Relaxed structures from a DFT study of one Pd atom on free-standing monolayer h-BN with a four-atom hole (one N and its three neighbours)

They can include metastable forms and reference structures, such as a clean host or a free molecule. Learned potentials proposed many of the starting structures, and made any amorphous part.

A slab (B33N35Pd), relaxed in r2SCAN+rVV10:
69
Lattice="14.9964 0 0 -7.4982 12.9873 0 0 0 14" pbc="T T F"
N 1.23 2.275 6.704
N 12.426 0.022 6.773
B 2.489 2.885 6.897
N 7.478 0.013 7.031
N 9.976 0.024 6.97
B 3.678 0.71 7.038
B 6.219 0.73 7.044
B 8.724 0.742 7.018
B 11.227 0.762 6.98
N 3.726 2.156 6.988
B -0.022 2.829 7.01
B 4.972 2.89 7.027
N 2.495 4.342 6.973
N 4.985 4.34 7.036
B 1.241 5.043 7.042
B 3.742 5.069 7.02
N 2.505 8.674 7.048
B 3.755 9.409 7.045
N 1.252 10.836 7.027
N 3.741 10.855 7.006
B 0.005 11.555 7.046
B 2.493 11.567 6.988
B 5.007 11.588 7.006
N 4.967 0.003 7.059
N 6.224 2.174 7.05
N 8.72 2.183 7.069
N 11.21 2.187 7.115
B 7.471 2.902 7.08
B 9.965 2.906 7.127
N -0.014 4.313 7.086
N 7.479 4.346 7.117
B 6.231 5.069 7.091
N 1.249 6.493 7.074
N 3.751 6.517 7.053
N 6.241 6.517 7.117
B 0.004 7.213 7.112
B 2.499 7.227 7.056
B 5 7.253 7.09
N 0.011 8.658 7.099
N 5.011 8.704 7.095
B -1.235 9.378 7.122
B 1.256 9.389 7.056
B 6.266 9.459 7.135
N -1.229 10.824 7.091
N 6.23 10.895 7.118
B -4.909 11.528 7.137
B -2.472 11.545 7.101
Pd 7.691 12.245 7.085
N -5.066 12.946 7.077
B 12.464 2.877 7.191
N 9.976 4.345 7.186
N 12.483 4.329 7.215
B -1.256 5.038 7.163
B 8.728 5.067 7.166
B 11.235 5.052 7.213
N -3.748 6.493 7.215
N -1.244 6.483 7.16
N 8.738 6.513 7.188
B -2.49 7.204 7.188
B 7.488 7.239 7.161
B 10 7.215 7.207
N -2.478 8.644 7.173
N -4.982 8.656 7.206
N 7.498 8.69 7.17
B -3.72 9.366 7.183
B 8.755 9.371 7.187
N -6.12 10.791 7.173
N -3.683 10.797 7.152
N 13.715 2.215 7.296

A slab (B33N35Pd), relaxed in r2SCAN+rVV10:
69
Lattice="14.9964 0 0 -7.4982 12.9873 0 0 0 14" pbc="T T F"
N -1.27 2.209 6.704
B 12.475 2.87 6.811
N 9.987 4.339 6.82
N 12.494 4.323 6.789
B -1.245 5.032 6.84
B 11.245 5.046 6.793
B 8.739 5.061 6.841
N -3.738 6.487 6.793
N -1.233 6.477 6.845
N 8.749 6.506 6.819
B -2.48 7.198 6.82
B 7.499 7.233 6.846
B 10.011 7.209 6.801
N -4.971 8.65 6.804
N -2.467 8.638 6.837
N 7.509 8.684 6.836
B -3.709 9.36 6.828
B 8.766 9.365 6.821
N -6.109 10.785 6.835
N 8.731 2.177 6.937
N 11.221 2.181 6.888
B 7.482 2.896 6.926
B 9.976 2.9 6.878
N -0.003 4.307 6.915
N 7.49 4.34 6.889
B 6.242 5.063 6.914
N 1.26 6.487 6.928
N 3.762 6.511 6.949
N 6.252 6.511 6.887
B 0.015 7.207 6.892
B 2.51 7.221 6.946
B 5.011 7.247 6.913
N 0.022 8.652 6.907
N 5.022 8.698 6.908
B -1.224 9.372 6.886
B 1.267 9.383 6.949
B 6.277 9.453 6.868
N -3.673 10.791 6.859
N -1.218 10.818 6.919
N 6.241 10.889 6.884
B -4.898 11.522 6.872
B -2.461 11.538 6.909
Pd 7.701 12.238 6.92
N -5.055 12.94 6.929
N -2.521 12.984 6.949
N 7.489 0.007 6.976
N 9.988 0.018 7.034
B 3.689 0.704 6.969
B 6.23 0.724 6.963
B 8.735 0.736 6.988
B 11.239 0.756 7.023
N 3.737 2.151 7.016
N 6.235 2.168 6.956
B -0.011 2.823 6.99
B 4.984 2.884 6.978
N 2.506 4.335 7.029
N 4.996 4.334 6.968
B 1.252 5.037 6.96
B 3.753 5.062 6.983
N 2.516 8.668 6.955
B 3.766 9.403 6.957
N 1.263 10.83 6.978
N 3.752 10.849 6.996
B 0.016 11.549 6.961
B 2.504 11.561 7.015
B 5.017 11.582 6.996
B 2.5 2.879 7.105
N 12.438 0.016 7.229
N 1.24 2.268 7.296
